Relaxed structures from a DFT study of these cases:
- bis(tert-butylimido)bis(dimethylamido)molybdenum adsorbed on a full inhibitor layer of butylphosphonic acid (bound by BuPO3H2 → PC4H10O3* + ½ H2; 5.6 per nm²) on bare TiN(100)
- the reaction Mo(NtBu)2(NMe2)2 → Mo(NtBu)2(NMe2)* + NMe2* (Mo(NtBu)2(NMe2)2 = bis(tert-butylimido)bis(dimethylamido)molybdenum) at a full inhibitor layer of butylphosphonic acid (bound by BuPO3H2 → PC4H10O3* + ½ H2; 5.6 per nm²) on bare TiN(100)
- the reaction [C4H9O3P]H* + Mo(NtBu)2(NMe2)2 → [C4H9O3P]Mo(NtBu)2(NMe2)* + HNMe2 (Mo(NtBu)2(NMe2)2 = bis(tert-butylimido)bis(dimethylamido)molybdenum) at a full inhibitor layer of butylphosphonic acid (bound by BuPO3H2 → PC4H10O3* + ½ H2; 5.6 per nm²) on bare TiN(100)
- bis(tert-butylimido)bis(dimethylamido)molybdenum adsorbed on a full inhibitor layer of butylphosphonic acid (bound by BuPO3H2 → PC4H10O3* + ½ H2; 5.6 per nm²), less one molecule per cell, on bare TiN(100)
- the reaction [C4H9O3P]H* + Mo(NtBu)2(NMe2)2 → [C4H9O3P]Mo(NtBu)2(NMe2)* + HNMe2 (Mo(NtBu)2(NMe2)2 = bis(tert-butylimido)bis(dimethylamido)molybdenum) at a full inhibitor layer of butylphosphonic acid (bound by BuPO3H2 → PC4H10O3* + ½ H2; 5.6 per nm²), less one molecule per cell, on bare TiN(100)
- the reaction Mo(NtBu)2(NMe2)2 → Mo(NtBu)2(NMe2)* + NMe2* (Mo(NtBu)2(NMe2)2 = bis(tert-butylimido)bis(dimethylamido)molybdenum) at a full inhibitor layer of butylphosphonic acid (bound by BuPO3H2 → PC4H10O3* + ½ H2; 5.6 per nm²), less one molecule per cell, on bare TiN(100)

They can include metastable forms and reference structures, such as a clean host or a free molecule. Learned potentials proposed many of the starting structures, and made any amorphous part.

A slab (C48H120MoN84O27P9Ti80), relaxed in r2SCAN+rVV10 with the first 80 atoms held:
369
Lattice="13.3585 0 0 0 13.3585 0 0 0 35" pbc="T T F"
N 0 0 6
N 6.679 0 6
Ti 4.676 0.668 6
Ti 11.355 0.668 6
N 2.672 1.336 6
N 9.351 1.336 6
Ti 0.668 2.004 6
Ti 7.347 2.004 6
N 5.343 2.672 6
N 12.023 2.672 6
Ti 3.34 3.34 6
Ti 10.019 3.34 6
N 1.336 4.008 6
N 8.015 4.008 6
Ti 6.011 4.676 6
Ti 12.691 4.676 6
N 4.008 5.343 6
N 10.687 5.343 6
Ti 2.004 6.011 6
Ti 8.683 6.011 6
N 0 6.679 6
N 6.679 6.679 6
Ti 4.676 7.347 6
Ti 11.355 7.347 6
N 2.672 8.015 6
N 9.351 8.015 6
Ti 0.668 8.683 6
Ti 7.347 8.683 6
N 5.343 9.351 6
N 12.023 9.351 6
Ti 3.34 10.019 6
Ti 10.019 10.019 6
N 1.336 10.687 6
N 8.015 10.687 6
Ti 6.011 11.355 6
Ti 12.691 11.355 6
N 4.008 12.023 6
N 10.687 12.023 6
Ti 2.004 12.691 6
Ti 8.683 12.691 6
Ti 0 0 8.112
Ti 6.679 0 8.112
N 4.676 0.668 8.112
N 11.355 0.668 8.112
Ti 2.672 1.336 8.112
Ti 9.351 1.336 8.112
N 0.668 2.004 8.112
N 7.347 2.004 8.112
Ti 5.343 2.672 8.112
Ti 12.023 2.672 8.112
N 3.34 3.34 8.112
N 10.019 3.34 8.112
Ti 1.336 4.008 8.112
Ti 8.015 4.008 8.112
N 6.011 4.676 8.112
N 12.691 4.676 8.112
Ti 4.008 5.343 8.112
Ti 10.687 5.343 8.112
N 2.004 6.011 8.112
N 8.683 6.011 8.112
Ti 0 6.679 8.112
Ti 6.679 6.679 8.112
N 4.676 7.347 8.112
N 11.355 7.347 8.112
Ti 2.672 8.015 8.112
Ti 9.351 8.015 8.112
N 0.668 8.683 8.112
N 7.347 8.683 8.112
Ti 5.343 9.351 8.112
Ti 12.023 9.351 8.112
N 3.34 10.019 8.112
N 10.019 10.019 8.112
Ti 1.336 10.687 8.112
Ti 8.015 10.687 8.112
N 6.011 11.355 8.112
N 12.691 11.355 8.112
Ti 4.008 12.023 8.112
Ti 10.687 12.023 8.112
N 2.004 12.691 8.112
N 8.683 12.691 8.112
Ti 4.675 0.677 10.235
Ti 11.354 0.658 10.23
Ti 0.668 2.007 10.232
Ti 7.354 2.008 10.225
Ti 3.336 3.335 10.225
Ti 10.02 3.341 10.229
Ti 6.001 4.658 10.224
Ti 12.687 4.673 10.226
N 4.002 5.342 10.249
Ti 1.995 6.014 10.231
Ti 8.695 5.984 10.214
N 6.679 6.679 10.233
Ti 4.656 7.35 10.215
Ti 11.375 7.345 10.222
N 9.351 8.014 10.234
Ti 0.677 8.685 10.225
Ti 7.333 8.708 10.214
Ti 3.348 10.024 10.237
Ti 10.027 10.037 10.214
Ti 6.011 11.353 10.22
Ti 12.692 11.358 10.231
Ti 2.007 12.688 10.228
Ti 8.681 12.69 10.227
N 0.002 0.001 10.259
N 6.679 0.003 10.257
N 2.67 1.335 10.261
N 9.353 1.335 10.26
N 5.343 2.669 10.259
N 12.021 2.668 10.257
N 1.334 4.009 10.261
N 8.014 4.004 10.252
N 10.691 5.344 10.25
N 0.002 6.68 10.257
N 2.67 8.018 10.259
N 5.339 9.351 10.253
N 12.027 9.352 10.252
N 1.339 10.687 10.261
N 8.017 10.691 10.251
N 4.011 12.027 10.262
N 10.687 12.025 10.261
Ti 6.682 6.679 12.211
Ti 9.344 8.013 12.21
N 11.36 0.648 12.299
N 4.67 0.689 12.312
N 0.657 2.019 12.31
N 7.355 1.994 12.293
N 3.343 3.327 12.291
N 10.014 3.353 12.309
N 6.002 4.699 12.307
N 12.691 4.662 12.289
Ti 3.998 5.343 12.342
N 1.997 6.034 12.308
N 8.676 6.027 12.337
N 4.689 7.325 12.285
N 11.333 7.367 12.303
N 0.675 8.669 12.29
N 7.357 8.668 12.338
Ti 12.026 9.355 12.347
N 3.343 10.034 12.326
N 10.021 9.989 12.281
N 6.018 11.337 12.278
N 12.683 11.368 12.308
N 2.015 12.675 12.29
N 8.68 12.708 12.296
Ti 6.693 0.007 12.373
Ti 2.675 1.344 12.388
Ti 9.353 1.341 12.366
Ti 5.352 2.68 12.368
Ti 12.022 2.671 12.358
Ti 1.324 4.013 12.385
Ti 8.023 4.021 12.376
Ti 10.672 5.348 12.355
Ti 13.355 6.684 12.38
Ti 2.682 8.02 12.367
Ti 5.364 9.339 12.378
Ti 1.346 10.684 12.384
Ti 8 10.671 12.379
Ti 4.014 12.027 12.369
Ti 10.681 12.012 12.394
Ti 13.355 13.352 12.362
O 6.532 13.253 14.348
O 0.208 0.054 14.44
O 2.475 1.227 14.375
O 9.554 1.427 14.449
O 11.864 2.524 14.412
O 7.868 3.944 14.358
O 1.493 4.161 14.392
O 3.81 5.209 14.402
O 10.834 5.406 14.422
O 13.103 6.602 14.364
O 5.25 9.159 14.375
O 12.229 9.457 14.436
O 1.157 10.565 14.373
O 8.148 10.791 14.351
O 10.486 11.804 14.382
O 5.572 2.814 14.466
O 2.92 8.1 14.463
O 4.24 12.141 14.46
H 5.124 5.153 15.141
P 1.293 0.808 15.23
P 6.641 3.65 15.2
P 2.558 4.841 15.227
P 11.875 6.242 15.183
H 11.532 8.359 15.177
P 4.035 8.832 15.23
P 13.332 10.172 15.238
P 9.249 11.426 15.191
P 5.36 12.864 15.232
H 8.897 0.173 15.309
H 4.984 1.61 15.328
P 10.64 2.146 15.258
H 13.301 2.453 15.281
H 10.189 4.238 15.308
H 2.245 6.955 15.298
H 3.638 10.944 15.275
H 12.876 12.246 15.332
O 5.991 5.009 15.649
H 8.907 8.476 15.605
O 11.163 7.552 15.672
O 4.823 0.812 15.917
O 0.618 2.063 15.896
O 10.098 3.453 15.924
O 2.043 6.166 15.889
O 3.475 10.147 15.87
O 12.752 11.455 15.931
O 8.772 12.745 15.907
H 6.056 10.856 16.23
H 11.252 0.133 16.323
H 3.177 2.835 16.307
H 4.794 6.877 16.332
H 0.622 8.15 16.277
H 2.037 12.214 16.3
H 7.45 1.812 16.376
H 12.614 4.358 16.373
H 7.598 9.324 16.379
C 8.647 9.042 16.504
C 3.057 3.868 16.644
H 8.625 6.285 16.632
C 0.488 9.174 16.635
H 10.576 10.042 16.605
C 9.518 10.302 16.576
C 5.909 11.869 16.615
C 1.876 13.239 16.647
C 11.133 1.162 16.67
C 7.178 2.825 16.696
C 12.399 5.39 16.667
C 4.599 7.902 16.651
H 6.901 12.263 16.85
H 2.863 0.292 16.868
H 12.126 1.522 16.944
H 4.052 4.239 16.906
H 0.003 5.839 16.923
H 5.58 8.338 16.869
H 1.482 9.556 16.886
H 8.113 3.317 16.973
H 7.115 6.827 17.342
C 8.191 6.769 17.512
H 9.309 10.866 17.491
H 5.253 2.39 17.597
H 1.16 3.575 17.64
H 10.454 5.097 17.576
H 11.963 8.793 17.629
H 9.226 0.865 17.659
H 2.75 7.509 17.699
C 8.809 8.145 17.724
H 4.043 11.509 17.656
H 13.354 12.898 17.67
C 10.228 1.219 17.9
C 6.229 2.775 17.891
C 2.156 3.951 17.878
C 11.45 5.438 17.86
C 3.737 7.925 17.909
H 9.875 8.035 17.945
C 12.941 9.218 17.867
C 5.045 11.877 17.873
C 0.998 13.263 17.899
H 10.13 2.256 18.238
H 2.044 4.998 18.179
H 11.343 6.474 18.196
H 3.586 8.961 18.232
H 12.772 10.258 18.163
H 4.938 12.904 18.238
H 0.889 0.936 18.25
H 6.076 3.789 18.28
H 8.355 6.117 18.374
H 7.013 0.893 18.553
H 8.361 8.633 18.598
H 5.857 10.008 18.556
H 1.748 11.387 18.626
H 10.982 12.709 18.639
H 2.923 2.121 18.702
H 12.123 3.558 18.652
H 4.588 6.108 18.677
H 0.372 7.412 18.733
C 10.809 0.365 19.021
C 6.796 1.877 18.988
C 2.741 3.151 19.036
C 11.955 4.581 19.013
C 4.388 7.127 19.034
C 0.177 8.447 19.041
C 5.666 11.009 18.964
C 1.599 12.406 19.007
H 6.65 11.415 19.233
H 11.795 0.755 19.295
H 7.761 2.276 19.32
H 3.724 3.56 19.294
H 12.934 4.948 19.341
H 5.368 7.559 19.269
H 1.154 8.873 19.299
H 2.597 12.782 19.256
H 4.923 1.246 19.881
H 10.017 4.154 19.883
H 3.801 10.506 19.944
H 0.871 2.709 20.045
H 11.648 8.033 20.029
H 13.107 11.957 20.046
H 8.947 13.219 20.012
H 2.563 6.613 20.085
C 5.867 1.708 20.181
C 10.987 4.561 20.186
C 4.79 10.894 20.203
C 9.918 0.302 20.252
C 1.851 3.14 20.27
C 3.531 7.08 20.289
C 12.627 8.461 20.262
C 0.74 12.361 20.263
H 5.63 2.671 20.638
H 1.685 4.154 20.643
H 7.587 4.678 20.578
H 10.811 5.571 20.568
H 12.462 9.483 20.615
H 7.499 9.632 20.612
H 0.603 0.004 20.681
H 9.736 1.3 20.661
H 7.314 6.429 20.696
H 3.343 8.088 20.668
H 4.642 11.87 20.676
H 5.944 5.313 20.775
H 9.177 10.184 20.783
H 6.32 1.076 20.95
H 5.223 10.222 20.947
H 11.362 3.953 21.012
H 1.196 11.736 21.035
H 10.376 13.057 21.04
H 2.298 2.557 21.077
C 6.987 5.454 21.062
H 4.019 6.525 21.092
H 13.054 7.888 21.089
C 8.387 9.583 21.244
H 8.72 8.543 21.283
H 6.811 11.716 21.937
H 8.493 12.183 22.241
H 9.224 4.741 22.548
H 2.873 9.812 22.493
H 7.19 3.203 22.632
C 7.144 5.375 22.584
H 8.996 6.5 22.582
C 7.664 11.573 22.603
C 8.065 10.093 22.652
H 2.345 7.472 22.843
H 5.576 3.902 22.859
C 8.619 5.549 22.965
C 6.635 4.022 23.095
N 6.363 6.414 23.206
N 6.967 9.346 23.205
H 4.33 10.498 23.24
H 10.139 10.478 23.164
C 3.538 9.763 23.369
N 4.093 8.435 23.517
H 9.562 8.862 23.623
C 9.289 9.917 23.56
H 7.385 11.919 23.6
H 3.503 6.43 23.692
C 3.064 7.428 23.673
Mo 5.994 8.021 23.825
H 8.73 5.549 24.051
H 6.756 3.955 24.178
H 2.939 10.047 24.247
H 2.501 7.575 24.606
H 9.071 10.277 24.567
N 6.386 7.92 25.75
H 6.245 5.837 25.91
H 6.649 9.993 25.942
C 6.466 6.703 26.53
C 6.695 9.089 26.548
H 7.47 6.58 26.963
H 7.702 9.013 26.983
H 5.752 6.721 27.365
H 5.985 9.198 27.38

A slab (C48H120MoN84O27P9Ti80), relaxed in r2SCAN+rVV10 with the first 80 atoms held:
369
Lattice="13.3585 0 0 0 13.3585 0 0 0 35" pbc="T T F"
N 0 0 6
N 6.679 0 6
Ti 4.676 0.668 6
Ti 11.355 0.668 6
N 2.672 1.336 6
N 9.351 1.336 6
Ti 0.668 2.004 6
Ti 7.347 2.004 6
N 5.343 2.672 6
N 12.023 2.672 6
Ti 3.34 3.34 6
Ti 10.019 3.34 6
N 1.336 4.008 6
N 8.015 4.008 6
Ti 6.011 4.676 6
Ti 12.691 4.676 6
N 4.008 5.343 6
N 10.687 5.343 6
Ti 2.004 6.011 6
Ti 8.683 6.011 6
N 0 6.679 6
N 6.679 6.679 6
Ti 4.676 7.347 6
Ti 11.355 7.347 6
N 2.672 8.015 6
N 9.351 8.015 6
Ti 0.668 8.683 6
Ti 7.347 8.683 6
N 5.343 9.351 6
N 12.023 9.351 6
Ti 3.34 10.019 6
Ti 10.019 10.019 6
N 1.336 10.687 6
N 8.015 10.687 6
Ti 6.011 11.355 6
Ti 12.691 11.355 6
N 4.008 12.023 6
N 10.687 12.023 6
Ti 2.004 12.691 6
Ti 8.683 12.691 6
Ti 0 0 8.112
Ti 6.679 0 8.112
N 4.676 0.668 8.112
N 11.355 0.668 8.112
Ti 2.672 1.336 8.112
Ti 9.351 1.336 8.112
N 0.668 2.004 8.112
N 7.347 2.004 8.112
Ti 5.343 2.672 8.112
Ti 12.023 2.672 8.112
N 3.34 3.34 8.112
N 10.019 3.34 8.112
Ti 1.336 4.008 8.112
Ti 8.015 4.008 8.112
N 6.011 4.676 8.112
N 12.691 4.676 8.112
Ti 4.008 5.343 8.112
Ti 10.687 5.343 8.112
N 2.004 6.011 8.112
N 8.683 6.011 8.112
Ti 0 6.679 8.112
Ti 6.679 6.679 8.112
N 4.676 7.347 8.112
N 11.355 7.347 8.112
Ti 2.672 8.015 8.112
Ti 9.351 8.015 8.112
N 0.668 8.683 8.112
N 7.347 8.683 8.112
Ti 5.343 9.351 8.112
Ti 12.023 9.351 8.112
N 3.34 10.019 8.112
N 10.019 10.019 8.112
Ti 1.336 10.687 8.112
Ti 8.015 10.687 8.112
N 6.011 11.355 8.112
N 12.691 11.355 8.112
Ti 4.008 12.023 8.112
Ti 10.687 12.023 8.112
N 2.004 12.691 8.112
N 8.683 12.691 8.112
Ti 4.675 0.676 10.237
Ti 11.353 0.661 10.227
Ti 0.667 2.008 10.231
Ti 7.352 2.007 10.226
Ti 3.336 3.335 10.226
Ti 10.018 3.341 10.228
Ti 6.001 4.658 10.225
Ti 12.687 4.672 10.225
N 10.69 5.343 10.248
Ti 1.995 6.014 10.232
Ti 8.693 5.984 10.213
N 6.679 6.679 10.233
Ti 4.657 7.35 10.216
Ti 11.375 7.345 10.221
N 9.351 8.015 10.234
Ti 0.679 8.684 10.225
Ti 7.333 8.71 10.216
N 12.028 9.353 10.25
Ti 3.35 10.024 10.238
Ti 10.027 10.038 10.214
Ti 6.013 11.352 10.224
Ti 12.694 11.359 10.228
Ti 2.008 12.688 10.227
Ti 8.678 12.688 10.229
N 0.003 0.002 10.257
N 6.678 0.002 10.258
N 2.671 1.335 10.261
N 9.352 1.335 10.259
N 5.343 2.669 10.26
N 12.021 2.668 10.257
N 1.334 4.009 10.261
N 8.013 4.004 10.252
N 4.002 5.342 10.251
N 0.002 6.679 10.257
N 2.671 8.018 10.26
N 5.341 9.351 10.255
N 1.341 10.687 10.26
N 8.017 10.69 10.257
N 4.012 12.026 10.263
N 10.687 12.027 10.257
Ti 6.683 6.679 12.211
Ti 9.346 8.012 12.21
N 4.669 0.689 12.314
N 11.359 0.651 12.293
N 0.655 2.02 12.309
N 7.352 1.993 12.294
N 3.343 3.328 12.292
N 10.011 3.352 12.307
N 6.002 4.699 12.308
N 12.69 4.661 12.287
Ti 3.998 5.343 12.345
Ti 10.669 5.345 12.35
N 1.996 6.034 12.309
N 8.675 6.027 12.335
N 4.689 7.325 12.286
N 11.333 7.366 12.301
N 0.676 8.669 12.29
N 7.36 8.667 12.34
Ti 12.028 9.36 12.34
N 3.344 10.033 12.327
N 10.027 9.992 12.28
N 6.022 11.334 12.285
N 12.686 11.37 12.303
N 2.015 12.676 12.29
N 8.676 12.706 12.3
Ti 6.691 0.002 12.377
Ti 2.674 1.345 12.389
Ti 9.349 1.344 12.365
Ti 5.352 2.681 12.368
Ti 12.019 2.668 12.359
Ti 1.322 4.014 12.385
Ti 8.021 4.021 12.377
Ti 13.354 6.685 12.379
Ti 2.683 8.02 12.37
Ti 5.366 9.339 12.382
Ti 1.348 10.685 12.38
Ti 8.009 10.668 12.392
Ti 4.012 12.026 12.37
Ti 10.686 12.022 12.383
Ti 13.357 13.353 12.359
O 0.201 0.061 14.435
O 2.465 1.236 14.377
O 9.535 1.431 14.45
O 11.848 2.515 14.418
O 7.864 3.941 14.362
O 1.492 4.159 14.389
O 3.808 5.21 14.408
O 10.826 5.381 14.41
O 13.088 6.6 14.365
O 5.257 9.146 14.382
O 12.239 9.463 14.424
O 1.165 10.571 14.371
O 8.217 10.734 14.381
O 10.501 11.881 14.363
O 6.523 13.244 14.354
O 5.565 2.822 14.467
O 2.926 8.094 14.466
O 4.227 12.14 14.458
H 11.525 8.359 15.119
P 1.28 0.821 15.228
P 6.638 3.65 15.205
P 2.552 4.842 15.227
H 5.131 5.163 15.156
P 11.845 6.248 15.164
P 4.042 8.822 15.237
P 13.336 10.182 15.231
P 9.295 11.449 15.188
P 5.343 12.867 15.234
H 8.841 0.173 15.307
H 4.971 1.619 15.316
P 10.623 2.139 15.264
H 13.271 2.453 15.279
H 10.172 4.228 15.317
H 2.237 6.955 15.296
H 3.632 10.933 15.274
H 12.88 12.257 15.315
O 11.101 7.563 15.591
O 5.998 5.014 15.66
O 4.804 0.821 15.904
O 0.599 2.073 15.891
O 10.09 3.446 15.938
O 2.026 6.165 15.883
O 3.48 10.138 15.873
O 12.75 11.465 15.916
O 8.74 12.739 15.899
H 8.151 8.98 16.249
H 10.548 9.756 16.174
H 11.247 0.127 16.331
H 3.163 2.838 16.314
H 0.617 8.163 16.278
H 6.032 10.869 16.261
H 2.025 12.231 16.309
H 7.43 1.804 16.379
H 12.557 4.392 16.403
H 4.766 6.861 16.363
C 3.042 3.872 16.649
C 0.483 9.188 16.632
C 9.749 10.388 16.552
C 5.873 11.886 16.633
C 11.11 1.154 16.68
C 7.163 2.817 16.701
C 12.342 5.43 16.676
C 4.583 7.891 16.671
C 1.856 13.256 16.651
H 2.841 0.314 16.878
H 4.037 4.242 16.916
H 13.302 5.877 16.949
H 5.568 8.31 16.911
H 1.476 9.568 16.887
H 6.859 12.285 16.879
H 12.097 1.526 16.963
H 8.101 3.301 16.983
C 8.622 9.505 17.088
H 10.189 11.012 17.335
H 10.348 5.245 17.523
H 7.843 10.12 17.55
H 5.234 2.381 17.596
H 1.135 3.59 17.628
H 2.686 7.556 17.649
H 9.983 7.965 17.627
H 11.95 8.817 17.621
H 3.98 11.55 17.635
H 9.208 0.794 17.656
H 7.713 6.925 17.67
H 13.328 12.912 17.66
C 11.362 5.499 17.845
C 10.191 1.196 17.902
C 6.21 2.766 17.895
C 2.132 3.96 17.875
C 3.677 7.938 17.9
C 12.928 9.24 17.859
C 4.982 11.908 17.874
C 0.968 13.283 17.895
C 9.151 8.492 18.093
H 12.758 10.283 18.146
H 0.85 0.958 18.239
H 10.043 2.234 18.218
H 2.024 5.008 18.176
H 11.322 6.525 18.221
H 3.546 8.977 18.219
H 4.877 12.939 18.228
H 6.054 3.779 18.285
C 8.107 7.479 18.528
H 6.996 0.884 18.554
H 11.9 3.552 18.577
H 5.741 10.033 18.593
H 1.724 11.417 18.639
H 2.882 2.125 18.704
H 4.437 6.094 18.703
H 0.37 7.446 18.739
H 11.035 12.743 18.689
C 10.79 0.391 19.05
C 6.775 1.866 18.991
C 2.701 3.155 19.037
C 11.778 4.567 18.977
H 7.264 7.967 19.024
C 0.166 8.482 19.04
H 9.554 9.017 18.966
C 5.563 11.042 18.986
C 1.564 12.437 19.014
C 4.248 7.119 19.05
H 8.525 6.752 19.229
H 11.746 0.841 19.344
H 7.739 2.266 19.326
H 3.683 3.558 19.309
H 12.765 4.867 19.347
H 5.225 7.524 19.333
H 1.139 8.916 19.295
H 6.549 11.432 19.271
H 2.558 12.822 19.267
H 9.789 4.232 19.77
H 4.899 1.233 19.881
H 3.679 10.562 19.945
H 0.811 2.73 20.016
H 2.37 6.649 20.031
H 11.651 8.033 20.04
H 13.07 11.976 20.043
H 8.932 13.152 19.996
C 10.774 4.556 20.12
C 5.847 1.686 20.184
C 4.666 10.949 20.212
C 9.871 0.289 20.258
C 1.793 3.147 20.258
C 3.339 7.098 20.268
C 12.618 8.493 20.263
C 0.697 12.393 20.264
H 10.656 5.554 20.549
H 1.635 4.161 20.637
H 3.156 8.113 20.633
H 12.425 9.516 20.597
H 0.547 0.036 20.674
H 9.623 1.278 20.653
H 5.615 2.643 20.658
H 7.215 4.622 20.707
H 7.425 9.779 20.687
H 4.517 11.93 20.673
H 6.771 6.338 20.769
H 6.299 1.04 20.941
H 11.083 3.882 20.923
H 5.535 5.098 21.018
H 5.087 10.282 20.968
H 9.084 10.3 21.03
H 1.155 11.778 21.043
H 2.219 2.551 21.069
H 3.784 6.54 21.092
H 13.064 7.948 21.098
H 10.339 13.076 21.064
C 6.578 5.359 21.206
H 8.573 8.642 21.403
C 8.254 9.686 21.39
H 6.599 11.773 22.062
H 2.631 9.816 22.386
H 8.266 12.237 22.443
H 8.968 4.86 22.523
H 8.642 6.604 22.48
C 6.867 5.388 22.709
H 2.1 7.481 22.772
C 7.828 10.137 22.789
C 7.423 11.617 22.759
H 7.039 3.232 22.882
C 8.356 5.66 22.947
H 5.409 3.857 23.197
N 6.702 9.361 23.241
H 4.062 10.525 23.163
C 6.475 4.047 23.341
N 6.078 6.428 23.322
C 3.265 9.793 23.286
N 3.814 8.47 23.493
H 9.859 10.515 23.458
C 2.779 7.467 23.637
H 3.217 6.472 23.712
H 9.264 8.881 23.816
C 8.988 9.936 23.773
H 7.103 11.942 23.75
Mo 5.702 8.06 23.872
H 8.561 5.732 24.017
H 2.636 10.102 24.134
H 6.685 4.051 24.413
H 2.172 7.647 24.536
H 8.697 10.257 24.774
N 6.024 8.021 25.811
H 6.166 10.111 25.934
H 5.995 5.94 26.041
C 6.141 6.838 26.637
C 6.232 9.233 26.576
H 7.132 6.789 27.114
H 7.222 9.23 27.057
H 5.394 6.845 27.443
H 5.48 9.333 27.371
